Relaxed structures from a DFT study of CH3O adsorbed on Ir(111) precovered with 11.6 F per nm²

They can include metastable forms and reference structures, such as a clean host or a free molecule. Learned potentials proposed many of the starting structures, and made any amorphous part.

A slab (CF12H3Ir96O), relaxed in rev-vdW-DF2 with the first 64 atoms held:
113
Lattice="10.9144 0 0 -5.4572 9.4522 0 0 0 27.5" pbc="T T F"
Ir 1.364 0.788 6
Ir 4.093 0.788 6
Ir 6.822 0.788 6
Ir 9.55 0.788 6
Ir 0 3.151 6
Ir 2.729 3.151 6
Ir 5.457 3.151 6
Ir 8.186 3.151 6
Ir -1.364 5.514 6
Ir 1.364 5.514 6
Ir 4.093 5.514 6
Ir 6.822 5.514 6
Ir -2.729 7.877 6
Ir 0 7.877 6
Ir 2.729 7.877 6
Ir 5.457 7.877 6
Ir 0 0 8.228
Ir 2.729 0 8.228
Ir 5.457 0 8.228
Ir 8.186 0 8.228
Ir -1.364 2.363 8.228
Ir 1.364 2.363 8.228
Ir 4.093 2.363 8.228
Ir 6.822 2.363 8.228
Ir -2.729 4.726 8.228
Ir 0 4.726 8.228
Ir 2.729 4.726 8.228
Ir 5.457 4.726 8.228
Ir -4.093 7.089 8.228
Ir -1.364 7.089 8.228
Ir 1.364 7.089 8.228
Ir 4.093 7.089 8.228
Ir 0 1.575 10.456
Ir 2.729 1.575 10.456
Ir 5.457 1.575 10.456
Ir 8.186 1.575 10.456
Ir -1.364 3.938 10.456
Ir 1.364 3.938 10.456
Ir 4.093 3.938 10.456
Ir 6.822 3.938 10.456
Ir -2.729 6.301 10.456
Ir 0 6.301 10.456
Ir 2.729 6.301 10.456
Ir 5.457 6.301 10.456
Ir -4.093 8.665 10.456
Ir -1.364 8.665 10.456
Ir 1.364 8.665 10.456
Ir 4.093 8.665 10.456
Ir 1.364 0.788 12.684
Ir 4.093 0.788 12.684
Ir 6.822 0.788 12.684
Ir 9.55 0.788 12.684
Ir 0 3.151 12.684
Ir 2.729 3.151 12.684
Ir 5.457 3.151 12.684
Ir 8.186 3.151 12.684
Ir -1.364 5.514 12.684
Ir 1.364 5.514 12.684
Ir 4.093 5.514 12.684
Ir 6.822 5.514 12.684
Ir -2.729 7.877 12.684
Ir 0 7.877 12.684
Ir 2.729 7.877 12.684
Ir 5.457 7.877 12.684
Ir 1.349 2.348 14.874
Ir 4.116 2.35 14.872
Ir 0.003 4.724 14.946
Ir 2.734 4.747 14.874
Ir 5.464 4.721 14.949
Ir 8.191 4.707 14.923
Ir -1.345 7.094 14.923
Ir 6.814 7.093 14.919
Ir -2.721 9.449 14.949
Ir 6.832 2.355 14.95
Ir 9.549 2.355 14.95
Ir 1.37 7.095 14.95
Ir 4.095 7.093 14.95
Ir 0.012 9.447 14.95
Ir 2.735 9.448 14.96
Ir 5.455 9.448 14.95
Ir 2.733 1.583 17.048
Ir 1.382 3.928 17.04
Ir 4.088 3.931 17.048
Ir -2.721 6.297 17.045
Ir 0.026 1.582 17.094
Ir 5.444 1.583 17.088
Ir 8.192 1.579 17.107
Ir 6.822 3.949 17.107
Ir -1.35 3.95 17.102
Ir -0.003 6.283 17.102
Ir 2.736 6.276 17.094
Ir 5.479 6.283 17.102
Ir -4.066 8.655 17.102
Ir -1.373 8.659 17.107
Ir 1.364 8.658 17.107
Ir 4.107 8.656 17.103
O 2.738 3.145 18.551
F 0.125 1.639 19.01
F 5.345 1.641 19.006
F 8.196 1.577 19
F -1.336 3.963 19.011
F 6.821 3.963 19.016
F 2.736 6.161 19.01
F -0.007 6.265 19.011
F 5.485 6.263 19.011
F -4.046 8.66 19.011
F -1.386 8.653 19.016
F 1.368 8.656 19
F 4.111 8.654 18.997
C 2.738 3.145 20.017
H 1.827 2.619 20.331
H 3.649 2.619 20.331
H 2.738 4.197 20.331

A slab (CF12H3Ir96O), relaxed in rev-vdW-DF2 with the first 64 atoms held:
113
Lattice="10.9144 0 0 -5.4572 9.4522 0 0 0 27.5" pbc="T T F"
Ir 1.364 0.788 6
Ir 4.093 0.788 6
Ir 6.822 0.788 6
Ir 9.55 0.788 6
Ir 0 3.151 6
Ir 2.729 3.151 6
Ir 5.457 3.151 6
Ir 8.186 3.151 6
Ir -1.364 5.514 6
Ir 1.364 5.514 6
Ir 4.093 5.514 6
Ir 6.822 5.514 6
Ir -2.729 7.877 6
Ir 0 7.877 6
Ir 2.729 7.877 6
Ir 5.457 7.877 6
Ir 0 0 8.228
Ir 2.729 0 8.228
Ir 5.457 0 8.228
Ir 8.186 0 8.228
Ir -1.364 2.363 8.228
Ir 1.364 2.363 8.228
Ir 4.093 2.363 8.228
Ir 6.822 2.363 8.228
Ir -2.729 4.726 8.228
Ir 0 4.726 8.228
Ir 2.729 4.726 8.228
Ir 5.457 4.726 8.228
Ir -4.093 7.089 8.228
Ir -1.364 7.089 8.228
Ir 1.364 7.089 8.228
Ir 4.093 7.089 8.228
Ir 0 1.575 10.456
Ir 2.729 1.575 10.456
Ir 5.457 1.575 10.456
Ir 8.186 1.575 10.456
Ir -1.364 3.938 10.456
Ir 1.364 3.938 10.456
Ir 4.093 3.938 10.456
Ir 6.822 3.938 10.456
Ir -2.729 6.301 10.456
Ir 0 6.301 10.456
Ir 2.729 6.301 10.456
Ir 5.457 6.301 10.456
Ir -4.093 8.665 10.456
Ir -1.364 8.665 10.456
Ir 1.364 8.665 10.456
Ir 4.093 8.665 10.456
Ir 1.364 0.788 12.684
Ir 4.093 0.788 12.684
Ir 6.822 0.788 12.684
Ir 9.55 0.788 12.684
Ir 0 3.151 12.684
Ir 2.729 3.151 12.684
Ir 5.457 3.151 12.684
Ir 8.186 3.151 12.684
Ir -1.364 5.514 12.684
Ir 1.364 5.514 12.684
Ir 4.093 5.514 12.684
Ir 6.822 5.514 12.684
Ir -2.729 7.877 12.684
Ir 0 7.877 12.684
Ir 2.729 7.877 12.684
Ir 5.457 7.877 12.684
Ir 1.352 2.342 14.871
Ir 4.116 2.349 14.873
Ir 9.545 2.356 14.95
Ir 0.005 4.705 14.919
Ir 2.736 4.744 14.869
Ir -1.376 7.094 14.922
Ir 1.381 7.105 14.916
Ir 0.011 9.445 14.947
Ir 2.735 0.001 14.953
Ir 8.196 0.002 14.956
Ir 6.834 2.36 14.952
Ir -2.723 4.724 14.954
Ir 5.465 4.724 14.954
Ir 4.105 7.092 14.953
Ir 6.823 7.084 14.957
Ir 5.46 9.442 14.955
Ir 2.732 1.591 17.048
Ir 1.371 3.95 17.044
Ir 4.082 3.932 17.045
Ir 0.023 6.279 17.038
Ir 0.027 1.584 17.096
Ir 5.444 1.58 17.088
Ir 8.193 1.579 17.105
Ir -1.322 3.95 17.107
Ir 6.816 3.935 17.107
Ir -2.696 6.297 17.104
Ir 2.715 6.279 17.093
Ir 5.452 6.282 17.109
Ir 1.36 8.642 17.104
Ir -4.072 8.675 17.107
Ir -1.35 8.656 17.101
Ir 4.103 8.657 17.107
O 2.738 3.149 18.55
F 0.125 1.641 19.012
F 5.35 1.63 19.006
F 8.197 1.578 18.999
F 6.799 3.93 19.008
F -1.24 3.992 19.019
F 2.654 6.154 19.021
F -2.671 6.297 19.004
F 5.433 6.253 19.01
F 1.35 8.612 19.006
F -4.053 8.699 19.008
F -1.35 8.662 19.01
F 4.102 8.655 19
C 2.759 3.133 20.016
H 1.835 2.636 20.337
H 3.655 2.573 20.311
H 2.802 4.181 20.341

A slab (CF12H3Ir96O), relaxed in rev-vdW-DF2 with the first 64 atoms held:
113
Lattice="10.9144 0 0 -5.4572 9.4522 0 0 0 27.5" pbc="T T F"
Ir 1.364 0.788 6
Ir 4.093 0.788 6
Ir 6.822 0.788 6
Ir 9.55 0.788 6
Ir 0 3.151 6
Ir 2.729 3.151 6
Ir 5.457 3.151 6
Ir 8.186 3.151 6
Ir -1.364 5.514 6
Ir 1.364 5.514 6
Ir 4.093 5.514 6
Ir 6.822 5.514 6
Ir -2.729 7.877 6
Ir 0 7.877 6
Ir 2.729 7.877 6
Ir 5.457 7.877 6
Ir 0 0 8.228
Ir 2.729 0 8.228
Ir 5.457 0 8.228
Ir 8.186 0 8.228
Ir -1.364 2.363 8.228
Ir 1.364 2.363 8.228
Ir 4.093 2.363 8.228
Ir 6.822 2.363 8.228
Ir -2.729 4.726 8.228
Ir 0 4.726 8.228
Ir 2.729 4.726 8.228
Ir 5.457 4.726 8.228
Ir -4.093 7.089 8.228
Ir -1.364 7.089 8.228
Ir 1.364 7.089 8.228
Ir 4.093 7.089 8.228
Ir 0 1.575 10.456
Ir 2.729 1.575 10.456
Ir 5.457 1.575 10.456
Ir 8.186 1.575 10.456
Ir -1.364 3.938 10.456
Ir 1.364 3.938 10.456
Ir 4.093 3.938 10.456
Ir 6.822 3.938 10.456
Ir -2.729 6.301 10.456
Ir 0 6.301 10.456
Ir 2.729 6.301 10.456
Ir 5.457 6.301 10.456
Ir -4.093 8.665 10.456
Ir -1.364 8.665 10.456
Ir 1.364 8.665 10.456
Ir 4.093 8.665 10.456
Ir 1.364 0.788 12.684
Ir 4.093 0.788 12.684
Ir 6.822 0.788 12.684
Ir 9.55 0.788 12.684
Ir 0 3.151 12.684
Ir 2.729 3.151 12.684
Ir 5.457 3.151 12.684
Ir 8.186 3.151 12.684
Ir -1.364 5.514 12.684
Ir 1.364 5.514 12.684
Ir 4.093 5.514 12.684
Ir 6.822 5.514 12.684
Ir -2.729 7.877 12.684
Ir 0 7.877 12.684
Ir 2.729 7.877 12.684
Ir 5.457 7.877 12.684
Ir 0.016 0 14.918
Ir 8.177 0.005 14.921
Ir 4.118 2.349 14.874
Ir 1.355 2.354 14.871
Ir 9.548 2.361 14.947
Ir 2.731 4.739 14.871
Ir 1.365 7.092 14.947
Ir 4.101 7.075 14.918
Ir 6.832 2.365 14.952
Ir -2.725 4.724 14.96
Ir 0.002 4.725 14.951
Ir 5.467 4.717 14.954
Ir -4.086 7.085 14.951
Ir -1.36 7.087 14.96
Ir -2.716 9.449 14.954
Ir 0.004 9.442 14.952
Ir 1.386 3.926 17.041
Ir 4.101 8.66 17.037
Ir 0.015 1.562 17.096
Ir 2.73 1.585 17.051
Ir 5.447 1.581 17.091
Ir 8.203 1.556 17.101
Ir -1.337 3.927 17.104
Ir 4.085 3.933 17.051
Ir 6.809 3.933 17.109
Ir -2.726 6.3 17.105
Ir 0.023 6.283 17.104
Ir 2.747 6.295 17.096
Ir 5.441 6.302 17.102
Ir -4.102 8.678 17.102
Ir -1.366 8.678 17.109
Ir 1.389 8.659 17.101
O 2.736 3.146 18.555
F 8.224 1.53 19.004
F 0.113 1.62 19.019
F 5.351 1.637 19.008
F -1.307 3.924 19.005
F 6.789 3.929 19.009
F 2.747 6.181 19.018
F -2.723 6.298 18.997
F 0.042 6.259 19.005
F 5.417 6.3 19.012
F -4.111 8.7 19.012
F -1.373 8.697 19.009
F 1.422 8.655 19.004
C 2.733 3.148 20.02
H 1.822 2.622 20.333
H 3.643 2.623 20.337
H 2.731 4.2 20.333

A slab (CF12H3Ir96O), relaxed in rev-vdW-DF2 with the first 64 atoms held:
113
Lattice="10.9144 0 0 -5.4572 9.4522 0 0 0 27.5" pbc="T T F"
Ir 1.364 0.788 6
Ir 4.093 0.788 6
Ir 6.822 0.788 6
Ir 9.55 0.788 6
Ir 0 3.151 6
Ir 2.729 3.151 6
Ir 5.457 3.151 6
Ir 8.186 3.151 6
Ir -1.364 5.514 6
Ir 1.364 5.514 6
Ir 4.093 5.514 6
Ir 6.822 5.514 6
Ir -2.729 7.877 6
Ir 0 7.877 6
Ir 2.729 7.877 6
Ir 5.457 7.877 6
Ir 0 0 8.228
Ir 2.729 0 8.228
Ir 5.457 0 8.228
Ir 8.186 0 8.228
Ir -1.364 2.363 8.228
Ir 1.364 2.363 8.228
Ir 4.093 2.363 8.228
Ir 6.822 2.363 8.228
Ir -2.729 4.726 8.228
Ir 0 4.726 8.228
Ir 2.729 4.726 8.228
Ir 5.457 4.726 8.228
Ir -4.093 7.089 8.228
Ir -1.364 7.089 8.228
Ir 1.364 7.089 8.228
Ir 4.093 7.089 8.228
Ir 0 1.575 10.456
Ir 2.729 1.575 10.456
Ir 5.457 1.575 10.456
Ir 8.186 1.575 10.456
Ir -1.364 3.938 10.456
Ir 1.364 3.938 10.456
Ir 4.093 3.938 10.456
Ir 6.822 3.938 10.456
Ir -2.729 6.301 10.456
Ir 0 6.301 10.456
Ir 2.729 6.301 10.456
Ir 5.457 6.301 10.456
Ir -4.093 8.665 10.456
Ir -1.364 8.665 10.456
Ir 1.364 8.665 10.456
Ir 4.093 8.665 10.456
Ir 1.364 0.788 12.684
Ir 4.093 0.788 12.684
Ir 6.822 0.788 12.684
Ir 9.55 0.788 12.684
Ir 0 3.151 12.684
Ir 2.729 3.151 12.684
Ir 5.457 3.151 12.684
Ir 8.186 3.151 12.684
Ir -1.364 5.514 12.684
Ir 1.364 5.514 12.684
Ir 4.093 5.514 12.684
Ir 6.822 5.514 12.684
Ir -2.729 7.877 12.684
Ir 0 7.877 12.684
Ir 2.729 7.877 12.684
Ir 5.457 7.877 12.684
Ir 1.37 7.086 14.843
Ir 2.715 0.008 14.921
Ir 5.465 0.018 14.888
Ir 8.19 0.001 14.947
Ir 4.098 2.36 14.948
Ir 0.001 4.722 14.947
Ir 2.734 4.699 14.914
Ir 5.465 4.721 14.948
Ir -4.088 7.087 14.948
Ir -1.376 7.074 14.888
Ir 4.119 7.098 14.914
Ir -0.003 0.004 14.955
Ir -1.362 2.362 14.962
Ir 1.36 2.363 14.955
Ir 6.83 2.363 14.952
Ir -2.724 4.719 14.952
Ir 2.737 6.297 17.013
Ir -1.368 8.667 17.031
Ir 5.466 1.54 17.097
Ir 8.178 1.548 17.108
Ir 0.005 1.572 17.108
Ir 2.745 1.56 17.101
Ir 4.086 3.945 17.094
Ir 6.829 3.934 17.097
Ir -1.345 3.959 17.108
Ir 1.372 3.969 17.104
Ir -2.693 6.312 17.097
Ir 0.05 6.341 17.081
Ir 5.448 6.304 17.094
Ir 1.355 8.601 17.081
Ir 4.071 8.642 17.104
Ir -4.071 8.658 17.101
O 0.695 7.476 18.779
F 2.765 1.534 19.004
F 5.473 1.484 19.011
F 8.172 1.523 19.008
F 0.012 1.569 19
F 6.829 3.934 18.99
F -1.326 3.976 19.008
F 4.081 3.963 18.994
F 1.388 4.064 19.012
F -2.641 6.333 19.011
F 5.429 6.299 18.994
H -1.151 8.541 19.038
F 3.996 8.581 19.012
F -4.039 8.653 19.004
C -0.289 8.044 19.628
H -0.766 7.252 20.222
H 0.158 8.855 20.22
